Relaxed structures: Im-3m Na(110) on R32 Ni3Se2(01-12)

2 cells of Na(110) on 1 of Ni3Se2(01-12), with [001] along [01-1-1]; the film is strained by +0.7% and +0.2% in the plane and −0.1% along its normal. The learned potential PET-MAD placed the film on the substrate, for up to three pairs of terminations. DFT then relaxed up to 6 Å on each side of the interface, with the rest of the substrate held and the rest of the film rigid, and the same atoms of each slab alone.

The interface (8 Na, 12 Ni and 8 Se atoms), relaxed in r2SCAN+rVV10:
28
Lattice="4.1899 0 0 0 5.9595 0 0 0 35.84" pbc="T T F"
Se 0.767 2.922 6.665
Ni 2.856 3.388 7.489
Ni 4.185 1.53 8.338
Ni 0.852 3.779 8.892
Se 1.01 5.951 9.581
Se 2.947 2.995 9.734
Ni 3.065 0.75 10.4
Ni 4.094 4.492 11.12
Ni 0.961 0.736 11.847
Se 1.01 2.98 12.55
Se 3.035 0 12.652
Ni 3.1 3.711 13.355
Ni 4.149 1.508 14.093
Ni 0.989 3.727 14.784
Se 1.109 0.008 15.451
Se 3.026 2.936 15.62
Ni 3.177 0.742 16.339
Ni 4.099 4.465 16.836
Ni 1.169 0.371 17.763
Na 2.612 2.782 18.633
Se 3.263 5.754 18.605
Na 1.116 5.747 20.647
Na 1.085 2.702 23.046
Na 3.193 5.668 23.548
Na 3.194 2.714 26.364
Na 1.099 5.694 26.364
Na 1.1 2.718 29.316
Na 3.195 5.698 29.316

The slab of R32 Ni3Se2(01-12) alone (12 Ni and 8 Se atoms), relaxed in r2SCAN+rVV10:
20
Lattice="4.1899 0 0 0 5.9595 0 0 0 25.6" pbc="T T F"
Se 0.767 2.922 6.866
Ni 2.856 3.388 7.69
Ni 4.185 1.53 8.538
Ni 0.852 3.779 9.092
Se 1.01 5.951 9.782
Se 2.947 2.995 9.934
Ni 3.065 0.75 10.601
Ni 4.094 4.492 11.32
Ni 0.961 0.736 12.048
Se 1.01 2.98 12.751
Se 3.035 0 12.852
Ni 3.091 3.717 13.559
Ni 4.139 1.521 14.281
Ni 0.984 3.731 14.991
Se 1.092 0.026 15.643
Se 3.029 2.962 15.828
Ni 3.179 0.758 16.493
Ni 4.086 4.494 17.056
Ni 1.142 0.453 17.898
Se 3.236 5.856 18.69

The strained slab of Im-3m Na(110) alone (8 Na atoms), relaxed in r2SCAN+rVV10:
8
Lattice="4.1899 0 0 0 5.9595 0 0 0 22.4" pbc="T T F"
Na 3.16 2.65 6.64
Na 1.058 5.635 6.702
Na 1.09 2.732 9.641
Na 3.18 5.712 9.677
Na 3.203 2.728 12.629
Na 1.108 5.708 12.629
Na 1.108 2.732 15.581
Na 3.203 5.712 15.581
